Relaxed crystal structures

Y3CuSnS7 (P63), relaxed in r2SCAN:
{"group": "P6_3", "cell": {"a": 9.735, "c": 6.257}, "sites": [["Y", "6c", 0.1522, 0.3602, 0], ["Cu", "2a", 0, 0, 0.3849], ["Sn", "2b", "1/3", "2/3", 0.5644], ["S", "2b", "1/3", "2/3", 0.1836], ["S", "6c", 0.0832, 0.5616, 0.7449], ["S", "6c", 0.1158, 0.2606, 0.4174]]}

CuSnNb3S6 (P63), relaxed in r2SCAN:
{"group": "P6_3", "cell": {"a": 5.84, "c": 14.597}, "sites": [["Nb", "2a", 0, 0, -0.0014], ["Nb", "2b", "1/3", "2/3", 0], ["Nb", "2b", "1/3", "2/3", 0.4995], ["Sn", "2b", "1/3", "2/3", 0.2643], ["Cu", "2a", 0, 0, 0.185], ["S", "6c", 0.3403, 0.003, 0.1081], ["S", "6c", 0.326, -0.0063, 0.8923]]}

CaScHf2Ni2CuSn2Sb2 (R3m), relaxed in r2SCAN:
{"group": "R3m", "cell": {"a": 4.308, "c": 43.71}, "sites": [["Sb", "3a", 0, 0, 0], ["Hf", "3a", 0, 0, 0.37], ["Ni", "3a", 0, 0, 0.0592], ["Sn", "3a", 0, 0, 0.7446], ["Hf", "3a", 0, 0, 0.1184], ["Ni", "3a", 0, 0, 0.8044], ["Sn", "3a", 0, 0, 0.4914], ["Sc", "3a", 0, 0, 0.8644], ["Cu", "3a", 0, 0, 0.5532], ["Sb", "3a", 0, 0, 0.2413], ["Ca", "3a", 0, 0, 0.6234]]}

CaHf3Pt3CuSn3Sb (R3m), relaxed in r2SCAN:
{"group": "R3m", "cell": {"a": 4.489, "c": 44.433}, "sites": [["Sb", "3a", 0, 0, 0], ["Ca", "3a", 0, 0, 0.3759], ["Cu", "3a", 0, 0, 0.0663], ["Sn", "3a", 0, 0, 0.7508], ["Hf", "3a", 0, 0, 0.1243], ["Pt", "3a", 0, 0, 0.8129], ["Sn", "3a", 0, 0, 0.4992], ["Hf", "3a", 0, 0, 0.8738], ["Pt", "3a", 0, 0, 0.5614], ["Sn", "3a", 0, 0, 0.2475], ["Hf", "3a", 0, 0, 0.6231], ["Pt", "3a", 0, 0, 0.3081]]}

CaScHf4Pt4Cu2Sn5Sb (P3m1), relaxed in r2SCAN:
{"group": "P3m1", "cell": {"a": 4.48, "c": 22.052}, "sites": [["Sb", "1a", 0, 0, -0.0007], ["Ca", "1b", "1/3", "2/3", 0.0872], ["Cu", "1a", 0, 0, 0.1359], ["Sn", "1c", "2/3", "1/3", 0.1713], ["Hf", "1a", 0, 0, 0.2527], ["Pt", "1c", "2/3", "1/3", 0.2963], ["Sn", "1b", "1/3", "2/3", 0.3367], ["Hf", "1c", "2/3", "1/3", 0.4198], ["Pt", "1b", "1/3", "2/3", 0.4614], ["Sn", "1a", 0, 0, 0.5029], ["Hf", "1b", "1/3", "2/3", 0.5858], ["Pt", "1a", 0, 0, 0.6275], ["Sn", "1c", "2/3", "1/3", 0.6686], ["Hf", "1a", 0, 0, 0.7522], ["Pt", "1c", "2/3", "1/3", 0.7926], ["Sn", "1b", "1/3", "2/3", 0.8356], ["Sc", "1c", "2/3", "1/3", 0.9162], ["Cu", "1b", "1/3", "2/3", 0.9553]]}

SrScHf4Pt4Cu2Sn5Sb (P3m1), relaxed in r2SCAN:
{"group": "P3m1", "cell": {"a": 4.48, "c": 22.718}, "sites": [["Sb", "1a", 0, 0, -0.0042], ["Sr", "1b", "1/3", "2/3", 0.0945], ["Cu", "1a", 0, 0, 0.1637], ["Sn", "1c", "2/3", "1/3", 0.1924], ["Hf", "1a", 0, 0, 0.2739], ["Pt", "1c", "2/3", "1/3", 0.3155], ["Sn", "1b", "1/3", "2/3", 0.3548], ["Hf", "1c", "2/3", "1/3", 0.4353], ["Pt", "1b", "1/3", "2/3", 0.4756], ["Sn", "1a", 0, 0, 0.516], ["Hf", "1b", "1/3", "2/3", 0.5965], ["Pt", "1a", 0, 0, 0.6368], ["Sn", "1c", "2/3", "1/3", 0.6767], ["Hf", "1a", 0, 0, 0.7579], ["Pt", "1c", "2/3", "1/3", 0.7969], ["Sn", "1b", "1/3", "2/3", 0.8388], ["Sc", "1c", "2/3", "1/3", 0.9171], ["Cu", "1b", "1/3", "2/3", 0.9557]]}

NaHf3Pt3CuSn2Sb2 (R3m), relaxed in r2SCAN:
{"group": "R3m", "cell": {"a": 4.465, "c": 44.214}, "sites": [["Sb", "3a", 0, 0, 0], ["Na", "3a", 0, 0, 0.3729], ["Cu", "3a", 0, 0, 0.063], ["Sb", "3a", 0, 0, 0.7481], ["Hf", "3a", 0, 0, 0.1226], ["Pt", "3a", 0, 0, 0.8108], ["Sn", "3a", 0, 0, 0.4979], ["Hf", "3a", 0, 0, 0.8727], ["Pt", "3a", 0, 0, 0.5599], ["Sn", "3a", 0, 0, 0.2469], ["Hf", "3a", 0, 0, 0.6229], ["Pt", "3a", 0, 0, 0.3072]]}

NaTa3Ir3CuSn2Sb2 (R3m), relaxed in r2SCAN:
{"group": "R3m", "cell": {"a": 4.36, "c": 43.767}, "sites": [["Sb", "3a", 0, 0, 0], ["Na", "3a", 0, 0, 0.3732], ["Cu", "3a", 0, 0, 0.0657], ["Sb", "3a", 0, 0, 0.7501], ["Ta", "3a", 0, 0, 0.1247], ["Ir", "3a", 0, 0, 0.8116], ["Sn", "3a", 0, 0, 0.4993], ["Ta", "3a", 0, 0, 0.8738], ["Ir", "3a", 0, 0, 0.5601], ["Sn", "3a", 0, 0, 0.2475], ["Ta", "3a", 0, 0, 0.6232], ["Ir", "3a", 0, 0, 0.3071]]}

SrTa3Ir2PtCuSn4 (R3m), relaxed in r2SCAN:
{"group": "R3m", "cell": {"a": 4.411, "c": 45.664}, "sites": [["Sn", "3a", 0, 0, 0], ["Sr", "3a", 0, 0, 0.3811], ["Cu", "3a", 0, 0, 0.0819], ["Sn", "3a", 0, 0, 0.764], ["Ta", "3a", 0, 0, 0.1361], ["Ir", "3a", 0, 0, 0.8233], ["Sn", "3a", 0, 0, 0.5082], ["Ta", "3a", 0, 0, 0.8807], ["Ir", "3a", 0, 0, 0.5672], ["Sn", "3a", 0, 0, 0.2517], ["Ta", "3a", 0, 0, 0.6257], ["Pt", "3a", 0, 0, 0.3094]]}

NaTa3Ir3CuSnGeSb2 (R3m), relaxed in r2SCAN:
{"group": "R3m", "cell": {"a": 4.317, "c": 43.488}, "sites": [["Sb", "3a", 0, 0, 0], ["Na", "3a", 0, 0, 0.3735], ["Cu", "3a", 0, 0, 0.0669], ["Sb", "3a", 0, 0, 0.7511], ["Ta", "3a", 0, 0, 0.1267], ["Ir", "3a", 0, 0, 0.8131], ["Ge", "3a", 0, 0, 0.4993], ["Ta", "3a", 0, 0, 0.8723], ["Ir", "3a", 0, 0, 0.5579], ["Sn", "3a", 0, 0, 0.2465], ["Ta", "3a", 0, 0, 0.6222], ["Ir", "3a", 0, 0, 0.3066]]}

NaTa3Ir3CuSnGeSb2 (R3m), relaxed in r2SCAN:
{"group": "R3m", "cell": {"a": 4.301, "c": 46.188}, "sites": [["Sb", "3a", 0, 0, 0], ["Na", "3a", 0, 0, 0.3768], ["Cu", "3a", 0, 0, 0.4429], ["Sb", "3a", 0, 0, 0.762], ["Ta", "3a", 0, 0, 0.138], ["Ir", "3a", 0, 0, 0.8246], ["Sn", "3a", 0, 0, 0.5115], ["Ta", "3a", 0, 0, 0.8842], ["Ir", "3a", 0, 0, 0.5689], ["Ge", "3a", 0, 0, 0.2543], ["Ta", "3a", 0, 0, 0.6256], ["Ir", "3a", 0, 0, 0.308]]}
